Relaxed surfaces of BeSnP2 (I-42d)

Miller indices refer to the conventional cell with roughly a = 5.4 Å, c = 10.8 Å. A slab's termination, or an adsorbate's site, needn't be the most stable one. Unless it was free, the lattice is the bulk crystal's, which may come from another functional.

A (110) slab with H added as an adsorbate (4 Be, 1 H, 8 P and 4 Sn atoms, net moment 1 μB), relaxed in RPBE with the first 8 atoms held:
17
Lattice="6.7293 0 0 -2.276 6.3327 0 0 0 20.4994" pbc="T T F"
P 0.141 2.512 5.825
P 2.035 5.38 6.04
Sn 6.51 0.087 6.47
Be 2.027 3.304 6.56
P 3.313 2.154 7.834
Be 1.226 6.274 7.927
Sn -1.061 3.13 7.995
P -0.888 5.658 8.267
P 2.413 5.673 9.74
Sn 2.353 3.125 10.034
Be -2.208 6.301 9.967
P -0.031 2.162 10.162
Be 5.382 3.245 11.466
P -1.123 5.368 11.657
Sn 1.294 6.328 11.979
P 3.513 2.57 12.234
H -1.752 5.763 12.876

A (110) slab with H added as an adsorbate (4 Be, 1 H, 8 P and 4 Sn atoms, net moment 1 μB), relaxed in RPBE with the first 8 atoms held:
17
Lattice="6.7293 0 0 -2.276 6.3327 0 0 0 20.4994" pbc="T T F"
P 0.141 2.512 5.825
P 2.035 5.38 6.04
Sn 6.51 0.087 6.47
Be 2.027 3.304 6.56
P 3.313 2.154 7.834
Be 1.226 6.274 7.927
Sn -1.061 3.13 7.995
P -0.888 5.658 8.267
P 2.421 5.711 9.762
Sn 2.28 3.18 9.919
Be -2.156 6.255 10.057
P -0.037 2.162 10.174
Be 5.49 3.414 11.453
P 3.686 2.332 11.909
P -1.377 5.437 11.96
Sn 1.084 6.05 11.985
H 2.938 2.936 12.964

A (110) slab with H added as an adsorbate (4 Be, 1 H, 8 P and 4 Sn atoms, net moment 1 μB), relaxed in RPBE with the first 8 atoms held:
17
Lattice="6.7293 0 0 -2.276 6.3327 0 0 0 20.4994" pbc="T T F"
P 0.141 2.512 5.825
P 2.035 5.38 6.04
Sn 6.51 0.087 6.47
Be 2.027 3.304 6.56
P 3.313 2.154 7.834
Be 1.226 6.274 7.927
Sn -1.061 3.13 7.995
P -0.888 5.658 8.267
P 2.394 5.674 9.713
Sn 2.357 3.137 10.027
Be -2.248 6.32 9.966
P -0.022 2.161 10.145
Be 5.396 3.232 11.443
P -1.11 5.344 11.502
Sn 3.481 0.036 11.873
P 3.519 2.555 12.216
H 1.92 5.601 13.257

A (110) slab (4 Be, 8 P and 4 Sn atoms), relaxed in RPBE with the first 8 atoms held:
16
Lattice="6.7293 0 0 -2.276 6.3327 0 0 0 20.4994" pbc="T T F"
P 0.141 2.512 5.825
P 2.035 5.38 6.04
Sn 6.51 0.087 6.47
Be 2.027 3.304 6.56
P 3.313 2.154 7.834
Be 1.226 6.274 7.927
Sn -1.061 3.13 7.995
P -0.888 5.658 8.267
P 2.475 5.663 9.733
Sn 2.303 3.135 10.004
Be -2.142 6.275 10.071
P -0.055 2.158 10.166
Be 5.385 3.307 11.434
Sn 3.128 0.09 11.522
P -1.343 5.381 11.961
P 3.499 2.515 12.178
